Relaxed structures: C2/m TaSb2(10-1) on Pm-3m ScRh3(111)

3 cells of TaSb2(10-1) on 4 of ScRh3(111), with [101] along [1-21]; the film is strained by +1.7% and −0.1% in the plane and −0.4% along its normal. The learned potential PET-MAD placed the film on the substrate, for up to three pairs of terminations. DFT then relaxed up to 6 Å on each side of the interface, with the rest of the substrate held and the rest of the film rigid, and the same atoms of each slab alone.

The interface (72 Rh, 36 Sb, 24 Sc and 18 Ta atoms), relaxed in r2SCAN+rVV10:
150
Lattice="0 9.5306 0 -11.005 0 0 0 0 38.4" pbc="T T F"
Sc -8.251 1.59 7.239
Sc -2.749 1.59 7.239
Sc -11.003 6.356 7.239
Sc -5.5 6.356 7.239
Rh -11.003 1.598 7.325
Rh -5.501 1.598 7.325
Rh -9.634 3.97 7.322
Rh -6.872 3.971 7.322
Rh -4.131 3.97 7.322
Rh -1.37 3.971 7.322
Rh -8.252 6.364 7.325
Rh -2.749 6.364 7.325
Rh -9.623 8.737 7.322
Rh -6.883 8.735 7.322
Rh -4.121 8.737 7.322
Rh -1.38 8.735 7.322
Rh -9.617 0.804 9.481
Rh -6.891 0.802 9.483
Rh -4.115 0.804 9.481
Rh -1.389 0.802 9.483
Rh -8.255 3.162 9.482
Sc -5.505 3.181 9.517
Rh -2.752 3.162 9.482
Sc -0.003 3.181 9.517
Rh -9.642 5.568 9.483
Rh -6.866 5.569 9.481
Rh -4.14 5.568 9.483
Rh -1.364 5.569 9.481
Sc -8.256 7.946 9.517
Rh -5.503 7.928 9.482
Sc -2.754 7.946 9.517
Rh -0.001 7.928 9.482
Rh -8.254 0 11.724
Sc -5.503 0 11.724
Rh -2.751 0 11.724
Sc 0 0 11.724
Rh -9.629 2.383 11.724
Rh -6.878 2.383 11.724
Rh -4.127 2.383 11.724
Rh -1.376 2.383 11.724
Sc -8.254 4.765 11.724
Rh -5.503 4.765 11.724
Sc -2.751 4.765 11.724
Rh 0 4.765 11.724
Rh -9.629 7.148 11.724
Rh -6.878 7.148 11.724
Rh -4.127 7.148 11.724
Rh -1.376 7.148 11.724
Rh -9.617 3.963 13.936
Rh -1.388 3.963 13.935
Sc 0 6.338 13.92
Rh -9.605 8.716 13.947
Rh -1.4 8.716 13.947
Sc -8.241 1.584 13.962
Rh -5.503 1.615 14.038
Sc -2.765 1.583 13.961
Rh 0 1.584 13.956
Rh -6.84 3.965 14.013
Rh -4.165 3.965 14.013
Rh -8.245 6.359 13.986
Sc -5.503 6.376 13.993
Rh -2.76 6.359 13.984
Rh -6.875 8.737 14.003
Rh -4.131 8.737 14.002
Sc 0 3.237 16.111
Rh -9.641 5.577 16.15
Rh -1.366 5.576 16.147
Rh 0 7.988 16.088
Rh -9.646 0.763 16.155
Rh -6.87 0.81 16.243
Rh -4.136 0.809 16.24
Rh -1.359 0.762 16.153
Rh -8.248 3.198 16.169
Rh -2.758 3.198 16.166
Sc -2.802 7.963 16.247
Rh -6.845 5.599 16.255
Rh -4.16 5.599 16.255
Sc -8.203 7.963 16.25
Rh -5.503 7.971 16.331
Sc -5.503 3.212 16.4
Rh -9.691 2.336 18.244
Rh -1.317 2.335 18.241
Sc -2.78 4.848 18.281
Sc -8.226 4.851 18.282
Rh -9.727 7.129 18.278
Rh -1.277 7.127 18.273
Rh -8.322 9.509 18.441
Rh -2.683 9.508 18.437
Sc -5.503 0.047 18.482
Rh -7.029 2.314 18.508
Rh -3.976 2.311 18.502
Sc 0 9.5 18.485
Rh -5.502 4.902 18.676
Rh -6.954 7.177 18.736
Rh -4.046 7.176 18.734
Rh -0.001 4.79 18.821
Sb -5.495 3.071 20.427
Sb -9.122 3.263 20.485
Sb -1.865 3.269 20.484
Sb -2.044 7.35 20.65
Sb -8.948 7.353 20.651
Sb -5.497 7.366 20.853
Ta -10.993 5.252 21.431
Ta -7.238 5.218 21.562
Ta -3.754 5.219 21.562
Ta -10.997 2.293 22.303
Ta -7.33 2.284 22.343
Ta -3.658 2.286 22.341
Sb -9.146 0.065 22.573
Sb -1.843 0.065 22.571
Sb -5.494 0.085 22.672
Sb -9.17 4.151 23.524
Sb -1.817 4.153 23.523
Sb -5.495 4.101 23.567
Sb -10.996 6.794 24.082
Sb -7.324 6.769 24.115
Sb -3.664 6.768 24.116
Sb -10.997 1.219 24.881
Sb -7.341 1.214 24.913
Sb -3.647 1.214 24.912
Ta -9.167 8.616 25.389
Ta -5.494 8.616 25.42
Ta -1.821 8.615 25.389
Ta -9.162 5.579 26.074
Ta -5.494 5.579 26.074
Ta -1.825 5.579 26.074
Sb -10.995 3.464 26.646
Sb -7.327 3.464 26.646
Sb -3.659 3.464 26.646
Sb -10.997 7.392 27.379
Sb -7.329 7.392 27.379
Sb -3.661 7.392 27.379
Sb -9.163 0.588 27.946
Sb -5.494 0.588 27.946
Sb -1.826 0.588 27.946
Sb -9.158 4.62 28.97
Sb -5.489 4.62 28.97
Sb -1.821 4.62 28.97
Ta -10.996 2.353 29.253
Ta -7.328 2.353 29.253
Ta -3.659 2.353 29.253
Ta -10.998 8.886 29.805
Ta -7.33 8.886 29.805
Ta -3.662 8.886 29.805
Sb -9.16 6.924 30.712
Sb -5.492 6.924 30.712
Sb -1.823 6.924 30.712
Sb -9.162 1.214 31.218
Sb -5.493 1.214 31.218
Sb -1.825 1.214 31.218

The strained slab of C2/m TaSb2(10-1) alone (36 Sb and 18 Ta atoms), relaxed in r2SCAN+rVV10:
54
Lattice="0 9.5306 0 -11.005 0 0 0 0 24" pbc="T T F"
Sb -9.162 3.431 6.564
Sb -5.493 3.431 6.564
Sb -1.825 3.431 6.564
Sb -9.161 7.238 7.038
Sb -5.493 7.238 7.038
Sb -1.825 7.238 7.038
Ta -10.996 5.275 7.906
Ta -7.327 5.275 7.906
Ta -3.659 5.275 7.906
Ta -10.996 2.266 8.45
Ta -7.328 2.266 8.45
Ta -3.659 2.266 8.45
Sb -9.162 0.022 8.79
Sb -5.493 0.022 8.79
Sb -1.825 0.022 8.79
Sb -9.162 4.078 9.787
Sb -5.493 4.078 9.787
Sb -1.825 4.078 9.787
Sb -10.996 6.76 10.386
Sb -7.328 6.76 10.386
Sb -3.66 6.76 10.386
Sb -10.996 1.236 11.103
Sb -7.328 1.236 11.103
Sb -3.66 1.236 11.103
Ta -9.162 8.637 11.632
Ta -5.494 8.637 11.632
Ta -1.826 8.637 11.632
Ta -9.162 5.571 12.319
Ta -5.494 5.571 12.319
Ta -1.825 5.571 12.319
Sb -10.995 3.455 12.89
Sb -7.327 3.455 12.89
Sb -3.658 3.455 12.89
Sb -10.997 7.384 13.624
Sb -7.329 7.384 13.624
Sb -3.66 7.384 13.624
Sb -9.162 0.58 14.191
Sb -5.494 0.58 14.191
Sb -1.826 0.58 14.191
Sb -9.157 4.612 15.215
Sb -5.489 4.612 15.215
Sb -1.821 4.612 15.215
Ta -10.996 2.345 15.498
Ta -7.327 2.345 15.498
Ta -3.659 2.345 15.498
Ta -10.998 8.878 16.049
Ta -7.33 8.878 16.049
Ta -3.661 8.878 16.049
Sb -9.159 6.916 16.956
Sb -5.491 6.916 16.956
Sb -1.823 6.916 16.956
Sb -9.161 1.206 17.462
Sb -5.493 1.206 17.462
Sb -1.825 1.206 17.462
